Relaxed structures from a DFT study of the fcc Cu(111) / 3 atomic planes of N-terminated rock-salt TiN(111) / hcp Ru(0001) junction

They can include metastable forms and reference structures, such as a clean host or a free molecule. Learned potentials proposed many of the starting structures, and made any amorphous part.

The stack (Cu65N18Ru60Ti9), relaxed in r2SCAN under constraints:
152
Lattice="9.2004 0 0 -4.6002 7.9677 0 0 0 36" pbc="T T F"
Cu 5.308 0.204 6.5
Cu 2.831 0.817 6.5
Cu 0.354 1.43 6.5
Cu 7.077 2.043 6.5
Cu 4.6 2.656 6.5
Cu 2.123 3.269 6.5
Cu -0.354 3.882 6.5
Cu 6.369 4.495 6.5
Cu 3.892 5.108 6.5
Cu 1.415 5.72 6.5
Cu -1.062 6.333 6.5
Cu -3.539 6.946 6.5
Cu 3.185 7.559 6.5
Cu 1.415 0.409 8.551
Cu 8.139 1.022 8.551
Cu 5.662 1.634 8.551
Cu 3.185 2.247 8.551
Cu 0.708 2.86 8.551
Cu -1.769 3.473 8.551
Cu 4.954 4.086 8.551
Cu 2.477 4.699 8.551
Cu 0 5.312 8.551
Cu -2.477 5.925 8.551
Cu 4.246 6.538 8.551
Cu 1.769 7.151 8.551
Cu -0.708 7.763 8.551
Cu 6.716 0.611 10.584
Cu 4.246 1.228 10.601
Cu 1.767 1.827 10.602
Cu -0.722 2.444 10.585
Cu 5.998 3.071 10.596
Cu 3.527 3.675 10.601
Cu 1.056 4.27 10.597
Cu -1.419 4.899 10.595
Cu 5.305 5.523 10.584
Cu 2.825 6.124 10.583
Cu 0.357 6.732 10.584
Cu -2.113 7.357 10.597
Cu 4.596 7.965 10.584
Cu 5.306 0.177 12.637
Cu 0.319 1.435 12.636
Cu 7.027 2.055 12.635
Cu -0.387 3.856 12.647
Cu 6.356 4.528 12.646
Cu 3.905 5.126 12.635
Cu 1.418 5.675 12.634
Cu -1.035 6.322 12.647
Cu -3.514 6.975 12.635
Cu 3.176 7.558 12.628
Cu 2.859 0.828 12.68
Cu 4.564 2.68 12.679
Cu 2.109 3.229 12.68
Cu 1.383 0.502 14.642
Cu 8.038 1.049 14.633
Cu 5.584 1.568 14.643
Cu 2.561 4.668 14.64
Cu 4.305 6.6 14.632
Cu 1.777 7.056 14.633
Cu 0.63 2.884 14.716
Cu -1.849 3.493 14.69
Cu 5.007 4.134 14.711
Cu 0.012 5.234 14.684
Cu -2.432 5.98 14.685
Cu -0.705 7.688 14.719
Cu 3.179 2.246 14.896
N 4.653 1.343 16.361
N 1.625 1.408 16.366
N 3.194 3.997 16.37
N 6.263 4.013 16.374
N 0.077 4.053 16.377
N -1.465 6.647 16.378
N 7.745 1.363 16.503
N 1.633 6.664 16.505
N 4.696 6.687 16.507
Ti 3.196 0.391 17.34
Ti 6.131 0.463 17.335
Ti 0.126 0.568 17.334
Ti 1.53 3.145 17.344
Ti 4.75 3.213 17.339
Ti 3.218 5.716 17.339
Ti -1.412 3.068 17.447
Ti -3.048 5.8 17.443
Ti 0.135 5.85 17.445
N 0.144 2.267 18.388
N 4.684 4.849 18.387
N 0.049 7.599 18.386
N 6.204 2.257 18.705
N 1.627 4.885 18.706
N -2.959 7.574 18.705
N 3.156 2.249 18.873
N -1.444 4.904 18.868
N 3.155 7.561 18.894
Ru 2.381 0.887 20.194
Ru 6.966 0.956 20.19
Ru 4.725 2.259 20.194
Ru 6.974 3.541 20.205
Ru 2.367 3.604 20.195
Ru 0.13 4.91 20.203
Ru 2.374 6.195 20.192
Ru -2.232 6.267 20.204
Ru 4.731 7.567 20.189
Ru 0.092 2.255 20.333
Ru 4.694 4.901 20.332
Ru 0.084 7.561 20.332
Ru 0.864 0.904 22.362
Ru 5.468 0.938 22.362
Ru 3.156 2.25 22.432
Ru 7.734 2.251 22.365
Ru 0.871 3.593 22.367
Ru 5.461 3.558 22.367
Ru -1.444 4.906 22.419
Ru 3.136 4.908 22.365
Ru 0.866 6.214 22.362
Ru 5.469 6.252 22.362
Ru -1.464 7.567 22.369
Ru 3.156 7.561 22.419
Ru 2.386 0.921 24.536
Ru 6.989 0.923 24.533
Ru 4.693 2.248 24.535
Ru 2.39 3.581 24.535
Ru 6.988 3.577 24.532
Ru 0.092 4.905 24.532
Ru -2.211 6.235 24.532
Ru 2.388 6.233 24.533
Ru 4.691 7.561 24.532
Ru 0.091 2.25 24.585
Ru 4.692 4.907 24.585
Ru 0.092 7.561 24.585
Ru 0.852 0.922 26.688
Ru 5.452 0.922 26.688
Ru 3.152 2.25 26.688
Ru 7.753 2.25 26.688
Ru 0.852 3.578 26.688
Ru 5.452 3.578 26.688
Ru -1.448 4.906 26.688
Ru 3.152 4.906 26.688
Ru 0.852 6.234 26.688
Ru 5.452 6.234 26.688
Ru -1.448 7.562 26.688
Ru 3.152 7.562 26.688
Ru 2.386 0.922 28.84
Ru 6.986 0.922 28.84
Ru 0.086 2.25 28.84
Ru 4.686 2.25 28.84
Ru 2.386 3.578 28.84
Ru 6.986 3.578 28.84
Ru 0.086 4.906 28.84
Ru 4.686 4.906 28.84
Ru -2.215 6.234 28.84
Ru 2.386 6.234 28.84
Ru 0.086 7.562 28.84
Ru 4.686 7.562 28.84

The stack (Cu65N18Ru60Ti9), relaxed in r2SCAN under constraints:
152
Lattice="9.2004 0 0 -4.6002 7.9677 0 0 0 36" pbc="T T F"
Cu 5.308 0.204 6.5
Cu 2.831 0.817 6.5
Cu 0.354 1.43 6.5
Cu 7.077 2.043 6.5
Cu 4.6 2.656 6.5
Cu 2.123 3.269 6.5
Cu -0.354 3.882 6.5
Cu 6.369 4.495 6.5
Cu 3.892 5.108 6.5
Cu 1.415 5.72 6.5
Cu -1.062 6.333 6.5
Cu -3.539 6.946 6.5
Cu 3.185 7.559 6.5
Cu 1.415 0.409 8.551
Cu 8.139 1.022 8.551
Cu 5.662 1.634 8.551
Cu 3.185 2.247 8.551
Cu 0.708 2.86 8.551
Cu -1.769 3.473 8.551
Cu 4.954 4.086 8.551
Cu 2.477 4.699 8.551
Cu 0 5.312 8.551
Cu -2.477 5.925 8.551
Cu 4.246 6.538 8.551
Cu 1.769 7.151 8.551
Cu -0.708 7.763 8.551
Cu 6.73 0.614 10.599
Cu 4.245 1.221 10.593
Cu 1.757 1.841 10.584
Cu -0.717 2.459 10.595
Cu 6.01 3.06 10.602
Cu 3.528 3.667 10.591
Cu 1.047 4.299 10.593
Cu -1.427 4.912 10.592
Cu 5.302 5.505 10.596
Cu 2.834 6.123 10.594
Cu 0.357 6.751 10.59
Cu -2.13 7.359 10.583
Cu 4.599 7.964 10.585
Cu 2.808 0.84 12.632
Cu 0.328 1.424 12.635
Cu 2.071 3.29 12.636
Cu 1.427 5.747 12.646
Cu -1.048 6.375 12.628
Cu -3.537 6.927 12.635
Cu 3.199 7.537 12.649
Cu 5.337 0.226 12.663
Cu 7.079 2.057 12.672
Cu 4.578 2.648 12.652
Cu -0.391 3.92 12.655
Cu 6.366 4.485 12.667
Cu 3.877 5.067 12.658
Cu 1.38 0.381 14.634
Cu 3.074 2.33 14.65
Cu 0.617 2.843 14.641
Cu -2.38 5.93 14.637
Cu -0.701 7.881 14.638
Cu 8.1 0.934 14.68
Cu 5.627 1.694 14.719
Cu 4.962 4.083 14.712
Cu 2.424 4.718 14.729
Cu 0.052 5.387 14.657
Cu 4.28 6.443 14.657
Cu 1.789 7.161 14.747
Cu -1.741 3.47 14.808
N 5.795 3.007 16.309
N 1.223 5.626 16.348
N 7.301 0.272 16.384
N -0.357 2.967 16.375
N 2.705 3.001 16.449
N 4.229 5.646 16.45
N 1.219 0.32 16.532
N 4.258 0.32 16.489
N -1.859 5.613 16.462
Ti 7.367 1.991 17.309
Ti 4.285 2.176 17.289
Ti 1.094 2.084 17.382
Ti -0.289 4.827 17.36
Ti 5.708 4.755 17.352
Ti -1.816 7.333 17.385
Ti 1.122 7.395 17.43
Ti 4.317 7.46 17.409
Ti 2.772 4.676 17.493
N -0.403 1.236 18.387
N 4.314 3.826 18.387
N -0.32 6.474 18.405
N 5.804 1.224 18.699
N 1.17 3.871 18.716
N -3.42 6.5 18.724
N 2.719 1.213 18.894
N -1.884 3.857 18.881
N 2.705 6.513 18.879
Ru 4.297 1.213 20.19
Ru 6.542 2.495 20.197
Ru 1.93 2.566 20.201
Ru -0.317 3.868 20.203
Ru -2.672 5.215 20.2
Ru 1.936 5.153 20.221
Ru 4.289 6.52 20.205
Ru -2.664 7.81 20.198
Ru 1.927 7.881 20.205
Ru -0.354 1.205 20.334
Ru 4.254 3.862 20.335
Ru -0.343 6.513 20.345
Ru 2.717 1.206 22.426
Ru 7.299 1.211 22.371
Ru 0.429 2.549 22.369
Ru 5.026 2.516 22.363
Ru -1.884 3.861 22.438
Ru 2.696 3.863 22.374
Ru 0.421 5.168 22.378
Ru 5.031 5.204 22.37
Ru -1.905 6.52 22.372
Ru 2.716 6.518 22.427
Ru -4.175 7.826 22.367
Ru 0.429 7.865 22.366
Ru 4.253 1.205 24.537
Ru 1.95 2.534 24.54
Ru 6.547 2.531 24.54
Ru -0.347 3.858 24.542
Ru -2.65 5.192 24.541
Ru 1.949 5.188 24.54
Ru 4.253 6.516 24.537
Ru -2.652 7.845 24.539
Ru 1.949 7.847 24.538
Ru -0.347 1.204 24.591
Ru 4.252 3.861 24.591
Ru -0.348 6.519 24.591
Ru 2.713 1.205 26.694
Ru 7.313 1.205 26.694
Ru 0.413 2.533 26.694
Ru 5.013 2.533 26.694
Ru -1.887 3.861 26.694
Ru 2.713 3.861 26.694
Ru 0.413 5.189 26.694
Ru 5.013 5.189 26.694
Ru -1.887 6.517 26.694
Ru 2.713 6.517 26.694
Ru -4.187 7.845 26.694
Ru 0.413 7.845 26.694
Ru -0.354 1.205 28.846
Ru 4.247 1.205 28.846
Ru 1.946 2.533 28.846
Ru 6.547 2.533 28.846
Ru -0.354 3.861 28.846
Ru 4.247 3.861 28.846
Ru -2.654 5.189 28.846
Ru 1.946 5.189 28.846
Ru -0.354 6.517 28.846
Ru 4.247 6.517 28.846
Ru -2.654 7.845 28.846
Ru 1.946 7.845 28.846

The stack (Cu65N18Ru60Ti9), relaxed in r2SCAN under constraints:
152
Lattice="9.2004 0 0 -4.6002 7.9677 0 0 0 36" pbc="T T F"
Cu 5.308 0.204 6.5
Cu 2.831 0.817 6.5
Cu 0.354 1.43 6.5
Cu 7.077 2.043 6.5
Cu 4.6 2.656 6.5
Cu 2.123 3.269 6.5
Cu -0.354 3.882 6.5
Cu 6.369 4.495 6.5
Cu 3.892 5.108 6.5
Cu 1.415 5.72 6.5
Cu -1.062 6.333 6.5
Cu -3.539 6.946 6.5
Cu 3.185 7.559 6.5
Cu 1.415 0.409 8.551
Cu 8.139 1.022 8.551
Cu 5.662 1.634 8.551
Cu 3.185 2.247 8.551
Cu 0.708 2.86 8.551
Cu -1.769 3.473 8.551
Cu 4.954 4.086 8.551
Cu 2.477 4.699 8.551
Cu 0 5.312 8.551
Cu -2.477 5.925 8.551
Cu 4.246 6.538 8.551
Cu 1.769 7.151 8.551
Cu -0.708 7.763 8.551
Cu 6.728 0.603 10.585
Cu 4.256 1.229 10.596
Cu 1.766 1.836 10.585
Cu -0.714 2.45 10.584
Cu 6.015 3.066 10.601
Cu 3.537 3.668 10.602
Cu 1.047 4.282 10.585
Cu -1.433 4.909 10.596
Cu 5.298 5.514 10.601
Cu 2.826 6.11 10.596
Cu 0.35 6.738 10.59
Cu -2.126 7.363 10.585
Cu 4.596 7.963 10.584
Cu 5.333 0.192 12.641
Cu 2.855 0.848 12.637
Cu 0.347 1.429 12.632
Cu 7.076 2.016 12.637
Cu 2.092 3.276 12.637
Cu -0.403 3.891 12.637
Cu 1.383 5.697 12.641
Cu -1.074 6.366 12.641
Cu -3.526 6.964 12.637
Cu 3.19 7.516 12.637
Cu 4.627 2.669 12.68
Cu 6.335 4.516 12.681
Cu 3.882 5.071 12.68
Cu 1.476 0.467 14.637
Cu 8.148 0.933 14.637
Cu 3.157 2.345 14.647
Cu 0.617 2.889 14.637
Cu -1.849 3.405 14.647
Cu 4.335 6.506 14.646
Cu 5.662 1.558 14.709
Cu 2.403 4.731 14.709
Cu -0.074 5.331 14.679
Cu -2.421 5.968 14.709
Cu 1.78 7.08 14.677
Cu -0.663 7.813 14.679
Cu 4.949 4.084 14.901
N 4.925 0.521 16.371
N 3.421 3.224 16.387
N 6.453 3.196 16.386
N 4.961 5.837 16.387
N -1.158 5.851 16.37
N 1.867 5.884 16.371
N 1.869 0.536 16.511
N 8.01 0.558 16.511
N 0.357 3.195 16.511
Ti 4.904 2.227 17.334
Ti -2.624 4.98 17.334
Ti 3.357 5.052 17.334
Ti 1.957 2.311 17.356
Ti -1.224 2.386 17.357
Ti 0.29 4.902 17.445
Ti -4.299 7.562 17.355
Ti 1.967 7.613 17.445
Ti -1.221 7.711 17.446
N 3.441 1.46 18.395
N -1.229 4.098 18.395
N 3.422 6.702 18.395
N 6.448 1.444 18.712
N 1.905 4.104 18.712
N -2.719 6.709 18.712
N 0.346 1.429 18.897
N 4.946 4.086 18.886
N 0.346 6.741 18.867
Ru 1.129 0.061 20.198
Ru 5.733 0.134 20.206
Ru 7.968 1.436 20.196
Ru 5.72 2.724 20.202
Ru 1.137 2.794 20.198
Ru 3.378 4.096 20.201
Ru 1.128 5.378 20.206
Ru 5.736 5.439 20.202
Ru -1.227 6.746 20.205
Ru 3.416 1.43 20.34
Ru -1.19 4.09 20.34
Ru 3.41 6.739 20.34
Ru 2.637 0.081 22.368
Ru 7.232 0.121 22.368
Ru 0.346 1.43 22.421
Ru 4.966 1.435 22.376
Ru 7.237 2.74 22.368
Ru 2.634 2.775 22.368
Ru 0.368 4.089 22.37
Ru 4.946 4.086 22.44
Ru -1.969 5.429 22.374
Ru 2.64 5.395 22.373
Ru 0.346 6.742 22.428
Ru 4.966 6.743 22.37
Ru 1.113 0.102 24.538
Ru 5.713 0.104 24.539
Ru 8.011 1.43 24.538
Ru 1.112 2.759 24.538
Ru 5.716 2.757 24.542
Ru 3.409 4.084 24.542
Ru 1.114 5.413 24.539
Ru 5.712 5.418 24.542
Ru -1.19 6.742 24.538
Ru 3.409 1.43 24.591
Ru -1.189 4.086 24.591
Ru 3.41 6.744 24.591
Ru 2.649 0.103 26.694
Ru 7.25 0.103 26.694
Ru 0.349 1.431 26.694
Ru 4.95 1.431 26.694
Ru 2.649 2.759 26.694
Ru 7.25 2.759 26.694
Ru 0.349 4.087 26.694
Ru 4.949 4.087 26.694
Ru -1.951 5.415 26.694
Ru 2.649 5.415 26.694
Ru 0.349 6.742 26.694
Ru 4.949 6.742 26.694
Ru 1.116 0.103 28.846
Ru 5.716 0.103 28.846
Ru 3.416 1.431 28.846
Ru 8.016 1.431 28.846
Ru 1.116 2.759 28.846
Ru 5.716 2.759 28.846
Ru -1.184 4.087 28.846
Ru 3.416 4.087 28.846
Ru 1.116 5.415 28.846
Ru 5.716 5.415 28.846
Ru -1.184 6.742 28.846
Ru 3.416 6.742 28.846

The stack (Cu64N18Ru60Ti9), relaxed in r2SCAN under constraints:
151
Lattice="9.2004 0 0 -4.6002 7.9677 0 0 0 36" pbc="T T F"
Cu 5.308 0.204 6.5
Cu 2.831 0.817 6.5
Cu 0.354 1.43 6.5
Cu 7.077 2.043 6.5
Cu 4.6 2.656 6.5
Cu 2.123 3.269 6.5
Cu -0.354 3.882 6.5
Cu 6.369 4.495 6.5
Cu 3.892 5.108 6.5
Cu 1.415 5.72 6.5
Cu -1.062 6.333 6.5
Cu -3.539 6.946 6.5
Cu 3.185 7.559 6.5
Cu 1.415 0.409 8.551
Cu 8.139 1.022 8.551
Cu 5.662 1.634 8.551
Cu 3.185 2.247 8.551
Cu 0.708 2.86 8.551
Cu -1.769 3.473 8.551
Cu 4.954 4.086 8.551
Cu 2.477 4.699 8.551
Cu 0 5.312 8.551
Cu -2.477 5.925 8.551
Cu 4.246 6.538 8.551
Cu 1.769 7.151 8.551
Cu -0.708 7.763 8.551
Cu 6.734 0.611 10.591
Cu 4.247 1.233 10.583
Cu 1.763 1.833 10.586
Cu -0.706 2.457 10.596
Cu 6.018 3.064 10.596
Cu 3.532 3.667 10.591
Cu 1.042 4.289 10.587
Cu -1.422 4.906 10.601
Cu 5.303 5.504 10.594
Cu 2.821 6.117 10.59
Cu 0.345 6.752 10.591
Cu -2.132 7.351 10.596
Cu 4.603 7.955 10.583
Cu 5.348 0.234 12.632
Cu 2.849 0.83 12.631
Cu 0.344 1.397 12.632
Cu 2.081 3.275 12.623
Cu 3.866 5.098 12.648
Cu 1.368 5.754 12.633
Cu 3.178 7.51 12.632
Cu 7.093 2.036 12.652
Cu 4.609 2.674 12.656
Cu -0.379 3.908 12.686
Cu 6.364 4.493 12.664
Cu -1.049 6.357 12.659
Cu -3.547 6.912 12.66
Cu 1.482 0.372 14.617
Cu 8.076 0.881 14.626
Cu 3.145 2.335 14.623
Cu 0.625 2.779 14.639
Cu 2.378 4.775 14.594
Cu -0.575 7.815 14.621
Cu 5.64 1.673 14.702
Cu -1.812 3.413 14.736
Cu 4.905 4.178 14.732
Cu -2.37 5.924 14.703
Cu 4.238 6.531 14.726
Cu 0.034 5.327 14.795
N 6.253 2.711 16.33
N 1.626 5.341 16.315
N 4.725 0.065 16.406
N 7.863 0.056 16.367
N -1.362 5.358 16.367
N 4.732 5.378 16.394
N 1.637 0.043 16.48
N 0.146 2.704 16.493
N 3.226 2.721 16.489
Ti 1.76 7.131 17.185
Ti 1.739 1.807 17.336
Ti 7.766 1.889 17.322
Ti 6.348 4.473 17.262
Ti 3.118 4.559 17.302
Ti 4.679 1.748 17.416
Ti -1.441 7.224 17.354
Ti 0.072 4.404 17.464
Ti 4.684 7.058 17.456
N 3.115 6.255 18.341
N 3.202 0.92 18.396
N -1.469 3.588 18.364
N 6.297 0.939 18.677
N 1.69 3.623 18.708
N -2.91 6.234 18.695
N 0.15 0.926 18.873
N 4.759 3.587 18.867
N 0.148 6.234 18.852
Ru 7.77 0.943 20.175
Ru 5.531 2.226 20.183
Ru 0.937 2.301 20.178
Ru 3.18 3.601 20.176
Ru 0.924 4.888 20.191
Ru 5.537 4.953 20.17
Ru -1.421 6.253 20.177
Ru -3.67 7.537 20.19
Ru 0.941 7.608 20.156
Ru 3.215 0.934 20.328
Ru -1.39 3.593 20.31
Ru 3.208 6.249 20.294
Ru 4.775 0.935 22.347
Ru 7.046 2.244 22.345
Ru 2.44 2.283 22.347
Ru 0.171 3.595 22.35
Ru -2.161 4.934 22.343
Ru 2.448 4.903 22.344
Ru 4.769 6.247 22.342
Ru 2.44 7.589 22.333
Ru 0.153 0.935 22.405
Ru 4.754 3.59 22.412
Ru 0.153 6.249 22.413
Ru -2.154 7.553 22.352
Ru 7.817 0.932 24.512
Ru 0.92 2.264 24.515
Ru 5.523 2.26 24.516
Ru 3.218 3.589 24.515
Ru 0.922 4.917 24.516
Ru 5.52 4.921 24.515
Ru -1.382 6.244 24.515
Ru -3.68 7.572 24.515
Ru 0.922 7.577 24.515
Ru 3.218 0.935 24.568
Ru -1.382 3.59 24.568
Ru 3.218 6.247 24.567
Ru 0.157 0.934 26.67
Ru 4.758 0.934 26.67
Ru 2.458 2.262 26.67
Ru 7.058 2.262 26.67
Ru 0.157 3.59 26.67
Ru 4.758 3.59 26.67
Ru -2.143 4.918 26.67
Ru 2.458 4.918 26.67
Ru 0.157 6.246 26.67
Ru 4.758 6.246 26.67
Ru -2.143 7.574 26.67
Ru 2.458 7.574 26.67
Ru 3.224 0.934 28.821
Ru 7.824 0.934 28.821
Ru 0.924 2.262 28.821
Ru 5.524 2.262 28.821
Ru -1.376 3.59 28.821
Ru 3.224 3.59 28.821
Ru 0.924 4.918 28.821
Ru 5.524 4.918 28.821
Ru -1.376 6.246 28.821
Ru 3.224 6.246 28.821
Ru -3.676 7.574 28.821
Ru 0.924 7.574 28.821

The stack (Cu63N18Ru60Ti9), relaxed in r2SCAN under constraints:
150
Lattice="9.2004 0 0 -4.6002 7.9677 0 0 0 36" pbc="T T F"
Cu 5.308 0.204 6.5
Cu 2.831 0.817 6.5
Cu 0.354 1.43 6.5
Cu 7.077 2.043 6.5
Cu 4.6 2.656 6.5
Cu 2.123 3.269 6.5
Cu -0.354 3.882 6.5
Cu 6.369 4.495 6.5
Cu 3.892 5.108 6.5
Cu 1.415 5.72 6.5
Cu -1.062 6.333 6.5
Cu -3.539 6.946 6.5
Cu 3.185 7.559 6.5
Cu 1.415 0.409 8.551
Cu 8.139 1.022 8.551
Cu 5.662 1.634 8.551
Cu 3.185 2.247 8.551
Cu 0.708 2.86 8.551
Cu -1.769 3.473 8.551
Cu 4.954 4.086 8.551
Cu 2.477 4.699 8.551
Cu 0 5.312 8.551
Cu -2.477 5.925 8.551
Cu 4.246 6.538 8.551
Cu 1.769 7.151 8.551
Cu -0.708 7.763 8.551
Cu 6.74 0.613 10.595
Cu 4.247 1.236 10.585
Cu 1.761 1.836 10.591
Cu -0.711 2.452 10.601
Cu 6.017 3.057 10.603
Cu 3.534 3.663 10.599
Cu 1.036 4.286 10.585
Cu -1.429 4.903 10.598
Cu 5.297 5.497 10.608
Cu 2.833 6.113 10.581
Cu 0.348 6.759 10.573
Cu -2.142 7.363 10.576
Cu 4.605 7.953 10.588
Cu 5.356 0.228 12.626
Cu 2.849 0.841 12.631
Cu 0.345 1.39 12.638
Cu 2.063 3.299 12.636
Cu 1.367 5.755 12.581
Cu -1.051 6.375 12.592
Cu 3.185 7.495 12.632
Cu 7.091 2.029 12.678
Cu 4.613 2.663 12.677
Cu -0.395 3.929 12.691
Cu 6.366 4.481 12.68
Cu 3.841 5.074 12.681
Cu -3.527 6.9 12.665
Cu 1.497 0.347 14.621
Cu 8.087 0.844 14.629
Cu 3.115 2.377 14.633
Cu 0.619 2.801 14.607
Cu 2.221 4.871 14.63
Cu -0.598 7.783 14.588
Cu -2.189 5.848 14.657
Cu 4.273 6.495 14.692
Cu 5.627 1.606 14.758
Cu -1.795 3.368 14.768
Cu 4.928 4.142 14.762
N 4.716 0.212 16.336
N 6.232 2.829 16.348
N 7.809 0.161 16.411
N 0.083 2.849 16.429
N -1.42 5.478 16.394
N 1.693 5.473 16.373
N 4.705 5.497 16.355
N 1.664 0.181 16.503
N 3.182 2.808 16.492
Ti 1.578 7.237 17.21
Ti 1.56 1.947 17.33
Ti 7.836 1.864 17.346
Ti 6.165 4.608 17.274
Ti 0.168 4.705 17.272
Ti -1.347 7.196 17.299
Ti 4.757 2.024 17.401
Ti 3.223 4.526 17.374
Ti 4.761 7.336 17.401
N 0.154 6.391 18.33
N 0.098 1.082 18.39
N 4.765 3.752 18.369
N 6.245 1.048 18.681
N 1.644 3.732 18.697
N -2.948 6.348 18.697
N 3.203 1.054 18.871
N -1.421 3.713 18.862
N 3.197 6.364 18.855
Ru 4.768 1.065 20.18
Ru 7.008 2.349 20.173
Ru 2.399 2.422 20.172
Ru 0.16 3.725 20.167
Ru 2.409 5.006 20.174
Ru -2.203 5.074 20.169
Ru 4.763 6.378 20.181
Ru -2.192 7.656 20.17
Ru 2.396 7.731 20.163
Ru 0.119 1.06 20.32
Ru 4.724 3.718 20.31
Ru 0.125 6.373 20.283
Ru 7.767 1.057 22.343
Ru 0.9 2.405 22.341
Ru 5.496 2.367 22.342
Ru 3.168 3.716 22.342
Ru 0.893 5.027 22.333
Ru 5.502 5.055 22.343
Ru -1.426 6.369 22.333
Ru -3.702 7.678 22.343
Ru 0.9 7.708 22.333
Ru 3.187 1.057 22.404
Ru -1.413 3.712 22.411
Ru 3.187 6.37 22.41
Ru 4.725 1.055 24.509
Ru 2.421 2.386 24.509
Ru 7.02 2.382 24.512
Ru 0.125 3.712 24.51
Ru -2.178 5.044 24.51
Ru 2.418 5.039 24.511
Ru 4.725 6.367 24.51
Ru -2.179 7.694 24.51
Ru 2.42 7.699 24.51
Ru 0.124 1.057 24.564
Ru 4.723 3.712 24.565
Ru 0.123 6.369 24.564
Ru 3.184 1.056 26.665
Ru 7.785 1.056 26.665
Ru 0.884 2.384 26.665
Ru 5.485 2.384 26.665
Ru -1.416 3.712 26.665
Ru 3.184 3.712 26.665
Ru 0.884 5.04 26.665
Ru 5.485 5.04 26.665
Ru -1.416 6.368 26.665
Ru 3.184 6.368 26.665
Ru -3.716 7.696 26.665
Ru 0.884 7.696 26.665
Ru 0.118 1.056 28.817
Ru 4.718 1.056 28.817
Ru 2.418 2.384 28.817
Ru 7.018 2.384 28.817
Ru 0.118 3.712 28.817
Ru 4.718 3.712 28.817
Ru -2.182 5.04 28.817
Ru 2.418 5.04 28.817
Ru 0.118 6.368 28.817
Ru 4.718 6.368 28.817
Ru -2.182 7.696 28.817
Ru 2.418 7.696 28.817

The stack (Cu62N18Ru60Ti9), relaxed in r2SCAN under constraints:
149
Lattice="9.2004 0 0 -4.6002 7.9677 0 0 0 36" pbc="T T F"
Cu 5.308 0.204 6.5
Cu 2.831 0.817 6.5
Cu 0.354 1.43 6.5
Cu 7.077 2.043 6.5
Cu 4.6 2.656 6.5
Cu 2.123 3.269 6.5
Cu -0.354 3.882 6.5
Cu 6.369 4.495 6.5
Cu 3.892 5.108 6.5
Cu 1.415 5.72 6.5
Cu -1.062 6.333 6.5
Cu -3.539 6.946 6.5
Cu 3.185 7.559 6.5
Cu 1.415 0.409 8.551
Cu 8.139 1.022 8.551
Cu 5.662 1.634 8.551
Cu 3.185 2.247 8.551
Cu 0.708 2.86 8.551
Cu -1.769 3.473 8.551
Cu 4.954 4.086 8.551
Cu 2.477 4.699 8.551
Cu 0 5.312 8.551
Cu -2.477 5.925 8.551
Cu 4.246 6.538 8.551
Cu 1.769 7.151 8.551
Cu -0.708 7.763 8.551
Cu 6.717 0.624 10.592
Cu 4.237 1.218 10.589
Cu 1.738 1.811 10.586
Cu -0.731 2.457 10.595
Cu 5.997 3.079 10.595
Cu 3.519 3.67 10.575
Cu 1.056 4.278 10.598
Cu -1.411 4.907 10.591
Cu 5.303 5.515 10.588
Cu 2.829 6.125 10.591
Cu 0.372 6.734 10.603
Cu -2.116 7.325 10.591
Cu 4.583 7.952 10.58
Cu 2.799 0.778 12.617
Cu 0.252 1.428 12.635
Cu 4.551 2.651 12.63
Cu 2.086 3.178 12.62
Cu 3.913 5.074 12.627
Cu -3.548 6.977 12.642
Cu 3.129 7.556 12.646
Cu 5.298 0.228 12.651
Cu 7.012 2.097 12.666
Cu -0.336 3.871 12.661
Cu 6.407 4.542 12.651
Cu 1.452 5.655 12.678
Cu -0.977 6.329 12.679
Cu 1.337 0.619 14.618
Cu 4.123 1.246 14.575
Cu 5.089 4.004 14.619
Cu 2.611 4.416 14.603
Cu -2.386 6.098 14.626
Cu 4.216 6.521 14.615
Cu 7.9 1.013 14.656
Cu -1.667 3.526 14.689
Cu 1.627 7.087 14.667
Cu 0.157 5.12 14.774
N -0.547 3.876 16.314
N 7.191 1.147 16.435
N 1.05 1.172 16.417
N 4.093 1.171 16.435
N 2.58 3.838 16.411
N 5.674 3.823 16.424
N 1.012 6.473 16.402
N -2.042 6.456 16.455
N 4.072 6.483 16.505
Ti 0.976 3.036 17.176
Ti 2.523 0.21 17.313
Ti 5.606 0.36 17.296
Ti 4.197 2.925 17.289
Ti 8.804 0.285 17.358
Ti 7.12 2.852 17.367
Ti 2.513 5.516 17.363
Ti -0.428 5.611 17.39
Ti 5.601 5.673 17.356
N 5.626 2.045 18.375
N 1.004 4.649 18.357
N -3.543 7.375 18.401
N -0.486 2.08 18.691
N 4.097 4.692 18.719
N -0.505 7.364 18.711
N 2.578 2.046 18.886
N -2.03 4.706 18.888
N 2.56 7.358 18.89
Ru 3.348 0.684 20.191
Ru 7.961 0.759 20.181
Ru 0.994 2.061 20.174
Ru -1.248 3.335 20.191
Ru 3.362 3.406 20.187
Ru 5.59 4.711 20.193
Ru 3.349 5.99 20.189
Ru -1.239 6.068 20.198
Ru 0.988 7.367 20.188
Ru 5.637 2.05 20.313
Ru 1.033 4.703 20.302
Ru -3.563 7.363 20.325
Ru 0.26 0.742 22.349
Ru 0.266 3.365 22.345
Ru 0.262 6.048 22.349
Ru 4.862 0.708 22.351
Ru 2.569 2.051 22.431
Ru 7.188 2.054 22.353
Ru 4.859 3.391 22.353
Ru -2.03 4.707 22.427
Ru 2.585 4.707 22.35
Ru 4.861 6.017 22.356
Ru -2.013 7.366 22.361
Ru 2.571 7.365 22.42
Ru 3.34 0.722 24.526
Ru 7.939 0.726 24.523
Ru 1.033 2.051 24.524
Ru -1.259 3.377 24.524
Ru 3.338 3.383 24.525
Ru 5.634 4.706 24.524
Ru -1.261 6.038 24.525
Ru 3.338 6.034 24.523
Ru 1.035 7.363 24.522
Ru 5.637 2.052 24.58
Ru 1.036 4.708 24.58
Ru -3.566 7.364 24.58
Ru 0.275 0.724 26.68
Ru 4.875 0.724 26.68
Ru 2.575 2.052 26.68
Ru 7.175 2.052 26.68
Ru 0.275 3.38 26.68
Ru 4.875 3.38 26.68
Ru -2.025 4.708 26.68
Ru 2.575 4.708 26.68
Ru 0.275 6.036 26.68
Ru 4.875 6.036 26.68
Ru -2.025 7.364 26.68
Ru 2.575 7.364 26.68
Ru 3.342 0.724 28.832
Ru 7.942 0.724 28.832
Ru 1.042 2.052 28.832
Ru 5.642 2.052 28.832
Ru -1.258 3.38 28.832
Ru 3.342 3.38 28.832
Ru 1.042 4.708 28.832
Ru 5.642 4.708 28.832
Ru -1.258 6.036 28.832
Ru 3.342 6.036 28.832
Ru -3.558 7.364 28.832
Ru 1.042 7.364 28.832
